Relaxed crystal structures

MgSiAsP (I212121), relaxed in HSE06:
{"group": "I2_12_12_1", "cell": {"a": 5.776, "b": 5.854, "c": 10.435}, "sites": [["Mg", "4c", 0, 0.25, 0.1168], ["Si", "4c", 0, 0.25, 0.621], ["As", "4a", 0.2842, 0, 0.25], ["P", "4b", 0.25, 0.5459, 0]]}
